Relaxed point defects in Pd8Ge3 (P-3)

Each is one defect in a periodic cell, named by the atoms that it adds and removes. Nearby atoms may have rearranged, and its site needn't be the most stable one. Unless it was free, the lattice is the bulk crystal's, which may come from another functional.

One Pd vacancy (Ge27Pd71), relaxed in r2SCAN:
98
Lattice="7.4403 0 -10.3496 -3.7202 6.4435 -10.3496 0 0 31.0487" pbc="T T T"
Pd 2.165 4.802 -14.579
Pd 4.583 3.664 -13.646
Ge 6.105 2.154 -12.125
Ge 2.531 4.19 -12.124
Pd 1.343 6.143 -11.103
Pd 6.024 2.037 -9.571
Pd 2.847 4.273 -9.614
Pd 0 4.296 -9.465
Ge 1.192 6.34 -8.58
Pd 7.403 0.015 -7.944
Pd 3.725 2.173 -7.917
Pd 1.727 4.304 -7.066
Pd -0.871 5.787 -7.066
Pd 5.215 0.54 -6.11
Pd 4.37 4.295 -6.129
Ge 7.42 -0.001 -5.186
Ge 0 4.296 -5.235
Ge 3.704 2.18 -5.126
Pd 2.191 4.789 -4.26
Pd -1.523 5.947 -4.26
Pd 4.587 0.669 -3.312
Pd 1.975 2.137 -3.297
Pd 4.584 3.636 -3.284
Pd 0 4.296 -2.542
Pd -3.693 6.406 -2.395
Pd 3.674 6.439 -2.395
Ge 2.546 0.097 -1.775
Ge 6.087 2.122 -1.758
Ge 2.523 4.21 -1.776
Pd 3.707 2.154 -0.885
Pd 0.919 2.341 -0.711
Pd -2.152 4.477 -0.711
Pd 1.234 6.069 -0.711
Pd 2.316 0.329 0.735
Pd 5.97 1.913 0.754
Pd 2.664 4.198 0.779
Ge 1.109 2.303 1.769
Ge -2.28 4.332 1.769
Ge 1.171 6.252 1.769
Pd 3.696 2.139 2.432
Pd 3.726 6.403 2.405
Pd -0.853 2.833 3.336
Pd 1.693 4.288 3.336
Pd -0.84 5.766 3.336
Pd 5.245 0.527 4.221
Pd 1.536 1.637 4.221
Pd 4.365 4.246 4.239
Ge 3.7 2.118 5.224
Ge 0 4.296 5.196
Pd -0.627 2.157 6.157
Pd 2.166 4.822 6.157
Pd -1.539 5.908 6.157
Pd 4.568 3.638 7.038
Pd 4.602 0.642 7.053
Pd 2 2.152 7.066
Pd 0 4.296 7.994
Ge 2.533 0.08 8.574
Ge 6.083 2.157 8.575
Ge 2.559 4.21 8.592
Pd 3.721 2.133 9.464
Pd 0.927 2.137 9.64
Pd -2.333 4.572 9.64
Pd 1.406 6.178 9.64
Pd 2.473 0.208 11.128
Pd 5.998 1.841 11.085
Pd 2.799 4.214 11.103
Pd 0 4.296 11.215
Ge 1.223 2.231 12.126
Ge -2.399 4.268 12.126
Ge 1.176 6.387 12.126
Pd 0.032 0.025 12.755
Pd 3.74 2.131 12.782
Pd -0.837 2.796 13.649
Pd 1.717 4.321 13.649
Pd -0.881 5.77 13.649
Pd 5.255 0.511 14.571
Pd 1.58 1.657 14.589
Pd 4.362 4.279 14.57
Ge 0.009 0.017 15.513
Ge 0 4.296 15.478
Ge -3.71 6.427 15.513
Ge 3.756 2.146 15.573
Pd -0.644 2.168 16.47
Pd -1.52 5.917 16.47
Pd 4.577 0.656 17.415
Pd 2.006 2.137 17.387
Pd 0 4.296 18.254
Ge 2.515 0.111 18.941
Pd 3.732 2.156 19.814
Pd 0.928 2.209 19.946
Pd -2.271 4.535 19.946
Pd 2.392 0.317 21.453
Ge 1.175 2.241 22.468
Ge -2.366 4.306 22.468
Pd -0.856 2.796 23.983
Pd 1.554 1.638 24.92
Pd -0.668 2.152 26.789
Pd 0.019 0.043 28.654

One Ge vacancy (Ge26Pd72), relaxed in r2SCAN:
98
Lattice="7.4403 0 -10.3496 -3.7202 6.4435 -10.3496 0 0 31.0487" pbc="T T T"
Pd 4.334 4.467 -16.435
Pd 2.315 4.923 -14.614
Pd 4.601 3.674 -13.651
Ge 6.092 2.133 -12.147
Ge 2.544 4.218 -12.14
Pd 1.32 6.129 -11.065
Pd 5.968 1.921 -9.634
Pd 2.794 4.213 -9.591
Pd -0.008 4.288 -9.429
Ge 1.198 6.342 -8.552
Pd 3.734 2.123 -7.881
Pd 1.699 4.306 -7.015
Pd -0.881 5.822 -7.048
Pd 5.421 0.457 -6.085
Pd 1.547 1.646 -6.117
Pd 4.362 4.253 -6.101
Ge 3.782 2.035 -5.195
Ge -0.062 4.408 -5.154
Pd -1.701 5.987 -4.264
Pd -0.641 2.191 -4.248
Pd 2.173 4.797 -4.233
Pd 4.601 0.622 -3.302
Pd 2.021 2.138 -3.335
Pd 4.608 3.582 -3.343
Pd -0.014 4.321 -2.468
Ge 2.522 0.101 -1.798
Ge 6.101 2.131 -1.791
Ge 2.561 4.203 -1.793
Pd 3.728 2.156 -0.921
Pd 0.926 2.23 -0.759
Pd 1.348 6.128 -0.757
Pd -2.248 4.522 -0.716
Pd 2.4 0.314 0.716
Pd 5.972 1.917 0.759
Pd 2.807 4.232 0.757
Pd 0.011 4.292 0.921
Ge 1.176 2.226 1.791
Ge -2.371 4.31 1.798
Ge 1.2 6.327 1.793
Pd 0 0 2.292
Pd 3.691 2.148 2.468
Pd -0.881 2.769 3.302
Pd 1.686 4.244 3.343
Pd -0.858 5.762 3.335
Pd 5.222 0.54 4.248
Pd 4.372 4.28 4.233
Pd 1.405 1.52 4.264
Ge 3.592 2.15 5.154
Ge -0.066 4.186 5.195
Pd -0.614 1.977 6.085
Pd 2.144 4.793 6.101
Pd -1.521 5.926 6.117
Pd 4.519 0.662 7.006
Pd 1.958 2.148 7.048
Pd 4.561 3.624 7.015
Pd -0.015 4.271 7.881
Pd 0 0 8.058
Ge 2.515 0.095 8.559
Ge 6.08 2.124 8.557
Ge 2.547 4.209 8.552
Pd 3.723 2.137 9.429
Pd 0.928 2.236 9.634
Pd -2.261 4.547 9.592
Pd 1.326 6.13 9.591
Pd 2.395 0.313 11.109
Pd 5.981 1.897 11.107
Pd 2.792 4.208 11.065
Pd -0.003 4.307 11.271
Ge 1.173 2.235 12.147
Ge -2.36 4.32 12.142
Ge 1.205 6.349 12.14
Pd 0 0 12.783
Pd 3.735 2.173 12.818
Pd -0.84 2.819 13.684
Pd 1.762 4.296 13.651
Pd -0.799 5.782 13.693
Pd 5.241 0.517 14.582
Pd 1.577 1.651 14.598
Ge 0 0 15.508
Ge 3.787 2.258 15.504
Ge 0.128 4.293 15.545
Pd -0.652 2.163 16.467
Pd -1.502 5.904 16.451
Pd 4.579 0.682 17.365
Pd 2.034 2.199 17.356
Pd 0.029 4.295 18.231
Pd 0 0 18.267
Ge 2.52 0.116 18.906
Pd 3.709 2.151 19.778
Pd 0.913 2.212 19.942
Pd -2.251 4.526 19.94
Pd 2.372 0.315 21.456
Ge 1.159 2.24 22.492
Ge -2.381 4.312 22.49
Pd 0 0 23.131
Pd -0.888 2.861 24.043
Ge 0 0 25.89
Pd 0 0 28.615
